Relaxed point defects in V5B6 (Cmmm)

Each is one defect in a periodic cell, named by the atoms that it adds and removes. Nearby atoms may have rearranged, and its site needn't be the most stable one. Unless it was free, the lattice is the bulk crystal's, which may come from another functional.

Cu in place of one V atom (B60CuV49), relaxed in r2SCAN:
110
Lattice="-8.8935 0 -3.0304 2.9645 0 -9.0912 4.4468 -10.5672 9.0912" pbc="T T T"
V -5.927 -0.003 -12.117
B -4.443 -0.864 -10.606
V -4.443 -2.463 -9.089
V -5.926 -0.004 -9.094
V -2.962 -4.103 -7.573
B -5.928 -1.795 -7.574
B -2.961 -1.795 -7.577
B 0.002 -1.795 -7.576
B 2.968 -1.796 -7.576
B -4.444 -0.861 -7.575
B -1.479 -0.861 -7.577
B 1.485 -0.861 -7.574
B -2.966 -5.786 -6.061
B -4.447 -4.777 -6.06
B -1.482 -4.777 -6.059
B 1.486 -4.777 -6.061
V -4.447 -2.463 -6.06
V -1.482 -2.464 -6.063
V 1.486 -2.464 -6.058
V -5.927 0.001 -6.059
V -2.961 0.001 -6.06
V -1.483 -6.47 -4.563
V 1.486 -6.458 -4.55
V -2.96 -4.108 -4.543
V -0.002 -4.108 -4.542
V 2.967 -4.103 -4.546
B -5.928 -1.798 -4.543
B -2.963 -1.797 -4.544
B 0.001 -1.796 -4.544
B -7.408 -0.86 -4.544
B -4.445 -0.863 -4.543
B -1.481 -0.861 -4.546
B 1.482 -0.861 -4.542
V -2.969 -8.106 -3.039
V 0.011 -8.107 -3.041
V 2.969 -8.1 -3.03
B -2.967 -5.783 -3.044
B 0.005 -5.781 -3.043
B 2.963 -5.787 -3.03
B -4.446 -4.782 -3.032
B -1.481 -4.767 -3.035
B 1.484 -4.781 -3.032
V -4.441 -2.468 -3.027
V -1.48 -2.456 -3.036
V 1.48 -2.466 -3.028
B -0.002 -9.701 -1.515
B 2.965 -9.701 -1.514
B -1.48 -8.787 -1.514
B 1.483 -8.766 -1.515
B 4.45 -8.768 -1.514
V -4.422 -6.46 -1.514
V 1.461 -6.461 -1.515
V 4.443 -6.458 -1.519
Cu -1.479 -6.45 -1.513
V -5.918 -4.108 -1.513
V -2.958 -4.111 -1.515
V -0.002 -4.109 -1.515
V 2.958 -4.109 -1.517
B -5.925 -1.798 -1.515
B -2.962 -1.797 -1.514
B 0.001 -1.797 -1.514
B -4.445 -0.86 -1.515
B -1.481 -0.859 -1.515
V 1.484 -10.563 0
V 4.451 -10.562 0
V -2.97 -8.108 0.012
V 0.011 -8.107 0.012
V 2.967 -8.102 0.001
B -2.965 -5.781 0.015
B 0.008 -5.782 0.014
B 2.966 -5.788 0.001
B -4.444 -4.781 0.003
B -1.48 -4.766 0.007
B 1.486 -4.781 0.003
V -4.44 -2.467 -0.001
V -1.48 -2.456 0.006
V 1.481 -2.468 0
B -2.961 -9.7 1.511
B 0.002 -9.7 1.512
B 2.969 -9.701 1.516
B 5.936 -9.701 1.517
B -1.479 -8.766 1.52
B 1.484 -8.768 1.516
B 4.451 -8.766 1.516
V -4.446 -6.457 1.521
V -1.477 -6.471 1.533
V 1.491 -6.458 1.52
V -2.958 -4.106 1.514
V 0 -4.109 1.514
V 4.452 -10.562 3.029
V -2.962 -8.103 3.032
V 0.003 -8.101 3.034
V 2.964 -8.1 3.032
B -2.963 -5.786 3.03
B 0.005 -5.786 3.032
B 2.97 -5.787 3.031
B 1.487 -4.776 3.031
B 0.002 -9.704 4.547
B 2.967 -9.703 4.546
B -4.445 -8.765 4.543
B -1.481 -8.768 4.548
B 1.484 -8.77 4.547
B 4.45 -8.768 4.545
V 1.485 -6.456 4.547
B -2.963 -9.7 4.551
V -1.482 -10.564 6.063
V 1.483 -10.566 6.061
V 4.448 -10.566 6.063
V 2.966 -8.1 6.059
B 2.967 -9.699 7.582

Cu in place of one B atom (B59CuV50), relaxed in r2SCAN:
110
Lattice="-8.8935 0 -3.0304 2.9645 0 -9.0912 4.4468 -10.5672 9.0912" pbc="T T T"
B -4.436 -0.875 -10.606
V -4.443 -2.472 -9.087
V -2.952 -0.009 -9.089
V -0.013 -0.009 -9.092
V -5.928 -0.06 -9.048
V -2.966 -4.107 -7.574
B -5.928 -1.804 -7.571
B -2.964 -1.802 -7.574
B -0.004 -1.811 -7.573
B 2.965 -1.794 -7.575
B -4.444 -0.869 -7.573
B -1.482 -0.869 -7.572
B 1.472 -0.875 -7.574
B -2.967 -5.789 -6.059
B -4.448 -4.779 -6.063
B -1.483 -4.777 -6.058
B 1.483 -4.777 -6.062
V -4.445 -2.471 -6.061
V -1.485 -2.468 -6.059
V 1.481 -2.47 -6.056
V -5.925 -0.002 -6.07
V -2.965 -0.006 -6.056
V -0.016 -0.009 -6.054
V 1.485 -6.461 -4.553
V -2.969 -4.104 -4.551
B -7.409 -0.868 -4.55
B -4.445 -0.868 -4.551
V -1.483 -6.458 -4.54
V 0.003 -4.103 -4.549
V 2.967 -4.107 -4.547
B -5.928 -1.8 -4.549
B -2.965 -1.8 -4.546
B -0.001 -1.8 -4.544
B -1.485 -0.867 -4.543
B 1.48 -0.867 -4.542
V -3.049 -8.06 -3.089
V 0.085 -8.061 -3.093
V 2.978 -8.104 -3.039
B -2.968 -5.774 -3.034
B 0.003 -5.774 -3.036
B 2.964 -5.787 -3.034
B -4.449 -4.772 -3.033
B -1.483 -4.76 -3.042
B 1.484 -4.773 -3.036
V -4.447 -2.466 -3.035
V -1.484 -2.466 -3.033
V 1.484 -2.468 -3.032
V -5.913 -0.009 -3.037
V -2.965 -0.005 -3.036
V -0.003 -0.002 -3.022
B 0.108 -9.753 -1.518
B 2.972 -9.709 -1.521
B 1.504 -8.763 -1.52
B 4.439 -8.781 -1.531
Cu -1.482 -8.721 -1.515
V -4.448 -6.455 -1.513
V 1.484 -6.455 -1.517
V 4.441 -6.459 -1.518
V -1.482 -6.356 -1.515
V -5.928 -4.107 -1.514
V -2.97 -4.099 -1.516
V 0.004 -4.098 -1.515
V 2.965 -4.105 -1.518
B -5.925 -1.811 -1.516
B -2.965 -1.8 -1.517
B 0 -1.802 -1.521
B -4.447 -0.87 -1.518
B -1.485 -0.867 -1.518
V 2.965 -8.107 0
B -2.967 -5.773 0.005
B 0.004 -5.772 0.004
B 2.964 -5.785 0
B -4.448 -4.773 0.005
B -1.482 -4.759 0.011
B 1.485 -4.772 0.002
V -4.448 -2.467 0.002
V -1.485 -2.468 -0.001
V 1.487 -2.469 -0.002
V 0.001 -0.058 -0.042
V -3.05 -8.06 0.063
V 0.084 -8.059 0.059
B 5.821 -9.753 1.518
B -2.968 -9.707 1.515
B 0 -9.707 1.513
B 2.957 -9.709 1.522
B -1.483 -8.769 1.491
B 1.489 -8.781 1.531
B 4.425 -8.763 1.521
V -4.451 -6.461 1.523
V -1.482 -6.458 1.509
V 1.488 -6.459 1.518
V -2.969 -4.105 1.52
V 0.004 -4.101 1.521
V -2.965 -8.106 3.03
V 0.003 -8.103 3.03
V 2.951 -8.103 3.039
B -2.964 -5.788 3.031
B 0.002 -5.788 3.028
B 2.965 -5.787 3.035
B 1.484 -4.778 3.032
B -2.961 -9.707 4.545
B 0.006 -9.71 4.539
B -1.468 -8.782 4.527
B 1.482 -8.775 4.545
V 1.482 -6.463 4.546
B 2.958 -9.71 4.551
B -4.446 -8.769 4.569
B 4.432 -8.781 4.564
V 2.961 -8.104 6.061
B 2.964 -9.707 7.578
